Relaxed crystal structures

Sc4Sn3S12 (P2/m), relaxed in r2SCAN:
{"group": "P2/m", "cell": {"a": 6.349, "b": 11.202, "c": 6.442, "beta": 108.83}, "sites": [["Sc", "1d", 0.5, 0, 0], ["Sc", "2i", 0, 0.1639, 0], ["Sc", "1c", 0, 0, 0.5], ["Sn", "2j", 0.5, 0.3411, 0], ["Sn", "1b", 0, 0.5, 0], ["S", "2m", 0.2384, 0, 0.2444], ["S", "4o", 0.2543, 0.3335, 0.2292], ["S", "4o", 0.7494, 0.1602, 0.2417], ["S", "2n", 0.7535, 0.5, 0.2455]]}

ScInS3 (C2/m), relaxed in r2SCAN:
{"group": "C2/m", "cell": {"a": 6.433, "b": 11.363, "c": 6.407, "beta": 108.97}, "sites": [["In", "4g", 0, 0.1614, 0], ["Sc", "2b", 0, 0.5, 0], ["Sc", "2c", 0, 0, 0.5], ["S", "4i", 0.2493, 0, 0.2551], ["S", "8j", 0.2524, 0.3404, 0.2403]]}

Sc4Sn3S12 (P2/m), relaxed in r2SCAN:
{"group": "P2/m", "cell": {"a": 6.452, "b": 11.087, "c": 6.48, "beta": 110.2}, "sites": [["Sc", "1d", 0.5, 0, 0], ["Sn", "2i", 0, 0.1763, 0], ["Sc", "1c", 0, 0, 0.5], ["Sc", "2j", 0.5, 0.3429, 0], ["Sn", "1b", 0, 0.5, 0], ["S", "2m", 0.2364, 0, 0.2397], ["S", "4o", 0.2476, 0.3312, 0.2381], ["S", "4o", 0.7518, 0.1606, 0.2427], ["S", "2n", 0.7499, 0.5, 0.2333]]}

ScRhS3 (R-3), relaxed in r2SCAN:
{"group": "R-3", "cell": {"a": 6.177, "c": 17.88}, "sites": [["Sc", "3a", 0, 0, 0], ["Sc", "3b", 0, 0, 0.5], ["Rh", "6c", 0, 0, 0.3298], ["S", "18f", 0.3484, -0.0068, 0.0746]]}

ScRhS3 (C2/m), relaxed in r2SCAN:
{"group": "C2/m", "cell": {"a": 6.329, "b": 10.376, "c": 6.234, "beta": 110.09}, "sites": [["Rh", "4g", 0, 0.1657, 0], ["Sc", "2b", 0, 0.5, 0], ["Sc", "2c", 0, 0, 0.5], ["S", "4i", 0.2244, 0, 0.2255], ["S", "8j", 0.2635, 0.3256, 0.2325]]}

Sc4Sn3S12 (P2/m), relaxed in r2SCAN:
{"group": "P2/m", "cell": {"a": 6.344, "b": 11.048, "c": 6.271, "beta": 90.48}, "sites": [["Sc", "1d", 0.5, 0, 0], ["Sc", "2i", 0, 0.1641, 0], ["Sc", "1g", 0.5, 0, 0.5], ["Sn", "2j", 0.5, 0.3361, 0], ["Sn", "1b", 0, 0.5, 0], ["S", "2m", 0.1771, 0, 0.2395], ["S", "4o", 0.1758, 0.3316, 0.2242], ["S", "4o", 0.668, 0.161, 0.2429], ["S", "2n", 0.6725, 0.5, 0.2364]]}

Sc5Rh3S12 (R-3), relaxed in r2SCAN:
{"group": "R-3", "cell": {"a": 6.228, "c": 36.122}, "sites": [["Sc", "3a", 0, 0, 0], ["Rh", "6c", 0, 0, 0.3314], ["Rh", "3b", 0, 0, 0.5], ["Sc", "6c", 0, 0, 0.4154], ["Sc", "6c", 0, 0, 0.1667], ["S", "18f", 0.3479, -0.0086, 0.0365], ["S", "18f", 0.3172, -0.0003, 0.5394]]}

Sc4Zr3S12 (P2/m), relaxed in r2SCAN:
{"group": "P2/m", "cell": {"a": 6.393, "b": 11.082, "c": 6.411, "beta": 109.12}, "sites": [["Sc", "1d", 0.5, 0, 0], ["Sc", "2i", 0, 0.1691, 0], ["Sc", "1c", 0, 0, 0.5], ["Zr", "2j", 0.5, 0.3357, 0], ["Zr", "1b", 0, 0.5, 0], ["S", "2m", 0.2364, 0, 0.2444], ["S", "4o", 0.2472, 0.334, 0.2313], ["S", "4o", 0.7469, 0.1621, 0.2427], ["S", "2n", 0.741, 0.5, 0.2369]]}

ScRhS3 (R-3), relaxed in r2SCAN:
{"group": "R-3", "cell": {"a": 6.213, "c": 35.26}, "sites": [["Rh", "3a", 0, 0, 0], ["Rh", "6c", 0, 0, 0.3314], ["Rh", "3b", 0, 0, 0.5], ["Sc", "6c", 0, 0, 0.4133], ["Sc", "6c", 0, 0, 0.1666], ["S", "18f", 0.3274, -0.009, 0.034], ["S", "18f", 0.3181, 0.0004, 0.5405]]}

Sc5Rh3S12 (P-1), relaxed in r2SCAN:
{"group": "P-1", "cell": {"a": 6.272, "b": 6.273, "c": 11.803, "alpha": 84.93, "beta": 100.19, "gamma": 120.01}, "sites": [["Rh", "1a", 0, 0, 0], ["Rh", "2i", 0.3313, 0.6667, 0.9937], ["Sc", "2i", 0.4135, 0.6657, 0.2402], ["Sc", "1f", 0.5, 0, 0.5], ["Sc", "2i", 0.1656, 0.3327, 0.5], ["S", "2i", 0.3608, 0.9891, 0.1016], ["S", "2i", 0.0443, 0.3376, 0.1015], ["S", "2i", 0.6964, 0.6733, 0.1015], ["S", "2i", 0.7857, -0.0049, 0.3729], ["S", "2i", 0.1294, 0.6666, 0.373], ["S", "2i", 0.4576, 0.3388, 0.3718]]}

ScRhS3 (P-1), relaxed in r2SCAN:
{"group": "P-1", "cell": {"a": 6.212, "b": 6.14, "c": 11.806, "alpha": 84.55, "beta": 100.34, "gamma": 119.6}, "sites": [["Rh", "1a", 0, 0, 0], ["Rh", "2i", 0.3313, 0.6665, 0.9944], ["Sc", "2i", 0.4144, 0.6646, 0.2433], ["Rh", "1f", 0.5, 0, 0.5], ["Sc", "2i", 0.1667, 0.3332, 0.5], ["S", "2i", 0.3621, 0.9907, 0.1032], ["S", "2i", 0.0432, 0.3366, 0.1038], ["S", "2i", 0.6986, 0.6732, 0.104], ["S", "2i", 0.7739, 0.0022, 0.376], ["S", "2i", 0.1431, 0.6865, 0.3762], ["S", "2i", 0.4591, 0.3243, 0.3759]]}
